Relaxed surfaces of TaCuO3 (C2/m)

Miller indices refer to the conventional cell with roughly a = 9.5 Å, b = 8.4 Å, c = 6.8 Å, beta = 91.0°. A slab's termination, or an adsorbate's site, needn't be the most stable one. Unless it was free, the lattice is the bulk crystal's, which may come from another functional.

A (110) slab (8 Cu, 24 O and 8 Ta atoms), relaxed in r2SCAN+U:
40
Lattice="6.3858 0 0 -0.0555 6.791 0 0 0 26.7504" pbc="T T F"
O 5.624 5.376 7.319
Cu 5.042 0.27 7.677
O 3.299 4.069 7.816
Cu 2.632 5.771 7.939
O 4.388 1.989 7.995
O 0.678 3.035 7.96
O 2.052 0.645 8.167
Ta 5.307 3.813 8.174
Ta 2.413 2.386 8.462
O 5.286 4.16 10.011
O 2.476 2.622 10.354
O 5.815 6.618 11.436
O 3.278 5.109 11.729
Ta 5.313 4.926 11.78
Cu 5.132 1.366 12.022
Ta 2.386 3.359 12.099
O 0.677 4.101 12.096
Cu 2.618 6.759 12.379
O 4.433 2.991 12.559
O 1.938 1.621 12.928
O 5.101 5.124 13.822
O 2.606 3.754 14.191
Cu 4.365 6.777 14.372
O 6.361 2.644 14.655
Ta 4.652 3.385 14.652
Cu 1.906 5.378 14.729
O 3.76 1.635 15.021
Ta 1.725 1.819 14.971
O 1.223 0.127 15.314
O 4.562 4.122 16.396
O 1.753 2.584 16.739
Ta 4.626 4.358 18.288
Ta 1.731 2.931 18.576
O 4.987 6.1 18.584
Cu 4.406 0.974 18.811
O -0.026 3.709 18.79
O 2.65 4.755 18.755
O 3.739 2.676 18.934
Cu 1.997 6.475 19.074
O 1.414 1.369 19.431

A (111) slab (12 Cu, 36 O and 12 Ta atoms), relaxed in r2SCAN+U with the first 24 atoms held:
60
Lattice="6.3858 0 0 -0.7635 9.3287 0 0 0 29.4248" pbc="T T F"
O 3.725 3.825 12.07
Cu 1.232 7.094 12.054
O 1.897 5.504 12.735
Cu 4.39 2.235 12.751
O 5.104 0.677 13.34
O 1.213 3.092 13.287
Ta 3.949 5.536 13.328
O 5.665 5.026 13.864
Cu 1.95 1.494 13.989
O 3.799 7.247 14.067
Ta 1.032 4.624 14.627
O 1.849 9.169 14.631
O 3.065 4.511 14.794
Ta 3.882 9.056 14.798
Cu 3.728 2.857 15.436
O 1.115 6.433 15.358
O 5.635 8.654 15.561
O 4.464 1.259 16.138
O 0.574 3.674 16.085
Ta 0.966 8.144 16.097
Cu 1.288 2.117 16.674
O 3.017 8.176 16.69
O 1.953 0.526 17.355
Cu 3.682 6.586 17.37
O 4.486 0.124 7.925
Cu 4.242 7.695 8.376
O 4.843 5.991 8.811
O 4.409 3.054 9.16
O 0.977 8.244 9.212
Ta 4.614 1.187 9.375
Cu 1.803 6.635 9.596
O 6.304 0.916 9.964
Ta 4.545 4.783 10.109
O 2.522 4.93 10.053
Ta 1.611 0.167 10.55
O 3.647 0.253 10.734
O 1.99 2.161 10.654
O -0.073 4.258 10.835
Cu 3.631 7.863 11.064
Ta 1.654 3.81 11.454
O 4.448 6.238 11.543
O 0.371 8.731 12.112
O 4.543 4.949 17.313
O 0.466 7.442 17.882
Ta 4.024 0.541 17.97
Cu 1.283 5.817 18.361
O 5.751 0.093 18.589
O 2.031 4.098 18.69
O 3.688 2.19 18.771
Ta 4.067 4.185 18.875
Ta 0.369 8.897 19.316
O 2.392 8.75 19.372
O 5.759 3.435 19.461
Cu 3.111 7.045 19.829
Ta 1.064 3.164 20.05
O 3.937 5.436 20.213
O 1.269 1.297 20.265
O 0.071 7.689 20.614
Cu 0.672 5.985 21.049
O 1.192 4.228 21.5

A (11-1) slab (12 Cu, 36 O and 12 Ta atoms), relaxed in r2SCAN+U:
60
Lattice="6.3858 0 0 0.6525 9.2609 0 0 0 28.7138" pbc="T T F"
O 4.082 3.373 7.781
Cu 2.716 4.606 8.117
O 1.877 8.671 8.283
O 1.368 5.769 8.636
O 3.577 0.661 8.905
O 6.255 1.785 8.997
Ta 1.578 1.015 9.232
Ta 4.482 2.503 9.314
Ta 1.724 7.228 9.611
O 3.699 7.278 9.659
O 2.429 2.704 9.806
Cu 4.409 5.567 9.864
O 6.369 8.064 10.09
O 5.038 3.905 10.474
Ta 4.731 8.747 10.573
O 1.766 0.016 10.798
O 4.398 1.253 11.263
Cu 1.822 3.403 11.412
O 1.743 6.57 11.507
Cu 4.37 4.494 12.089
O 4.453 7.961 12.253
Cu 1.174 0.742 12.385
Cu 3.69 2.05 12.85
O 1.107 4.221 12.927
Ta 1.657 6.099 13.31
O 3.665 5.48 13.492
O 6.326 6.684 13.807
O 0.524 1.475 13.896
Ta 4.558 7.444 14.106
O 2.502 7.655 14.244
O 3.01 2.867 14.47
Ta 0.954 3.078 14.608
O 4.987 9.047 14.818
O 5.571 3.838 14.907
O 1.847 5.042 15.222
Ta 3.855 4.423 15.403
O 4.404 6.301 15.787
Cu 1.822 8.472 15.864
Cu 3.685 0.519 16.329
O 1.058 2.561 16.461
Cu 1.141 6.028 16.625
O 3.769 3.952 17.207
Cu 3.689 7.119 17.302
O 0.461 0.008 17.451
O 3.093 1.245 17.915
Ta 0.781 1.775 18.141
O 0.473 6.617 18.24
O 5.528 2.458 18.624
Cu 1.102 4.955 18.85
O 3.082 7.818 18.908
O 1.812 3.244 19.055
Ta 3.787 3.294 19.103
Ta 1.029 8.019 19.4
Ta 3.281 0.246 19.482
O 5.643 8.737 19.717
O 1.282 0.6 19.809
O 4.144 4.753 20.077
O 3.635 1.851 20.431
Cu 2.795 5.916 20.597
O 1.429 7.149 20.933

A (010) slab (12 Cu, 36 O and 12 Ta atoms), relaxed in r2SCAN+U:
60
Lattice="6.7912 0 0 0.1044 9.5179 0 0 0 29.2637" pbc="T T F"
Cu 0 0 6.718
O 1.861 0.232 6.714
O 5.034 9.286 6.714
Ta 3.396 0 7.656
O 3.757 1.451 8.831
O 3.138 8.067 8.831
O 6.348 2.288 9.747
O 0.547 7.229 9.747
Cu 1.256 2.888 10.056
Cu 5.64 6.629 10.056
Ta 4.622 2.309 10.314
Ta 2.274 7.209 10.314
O 2.997 3.445 10.434
O 3.898 6.073 10.434
Cu 0.052 4.759 11.518
O 5.164 3.863 11.553
O 1.732 5.655 11.553
O 4.323 1.078 11.712
O 2.573 8.44 11.712
Ta 3.448 4.759 11.956
Ta 3.396 0 12.975
O 2.717 3.539 13.24
O 4.178 5.978 13.24
Cu 0 0 13.348
O 1.677 0.938 13.276
O 5.219 8.58 13.276
O 3.821 1.232 14.632
Cu 5.453 2.119 14.632
Ta 1.896 2.504 14.632
O 0.192 3.08 14.632
O 6.704 6.437 14.632
Ta 5 7.013 14.632
Cu 1.442 7.399 14.632
O 3.075 8.286 14.632
Cu 0 0 15.915
O 1.677 0.938 15.988
O 2.717 3.539 16.024
O 4.178 5.978 16.024
O 5.219 8.58 15.988
Ta 3.396 0 16.289
Ta 3.448 4.759 17.308
O 4.323 1.078 17.552
O 2.573 8.44 17.552
O 5.164 3.863 17.711
Cu 0.052 4.759 17.745
O 1.732 5.655 17.711
O 2.997 3.445 18.83
O 3.898 6.073 18.83
Ta 4.622 2.309 18.95
Ta 2.274 7.209 18.95
Cu 1.256 2.888 19.208
Cu 5.64 6.629 19.208
O 6.348 2.288 19.517
O 0.547 7.229 19.517
O 3.757 1.451 20.433
O 3.138 8.067 20.433
Ta 3.396 0 21.608
Cu 0 0 22.546
O 1.861 0.232 22.55
O 5.034 9.286 22.55
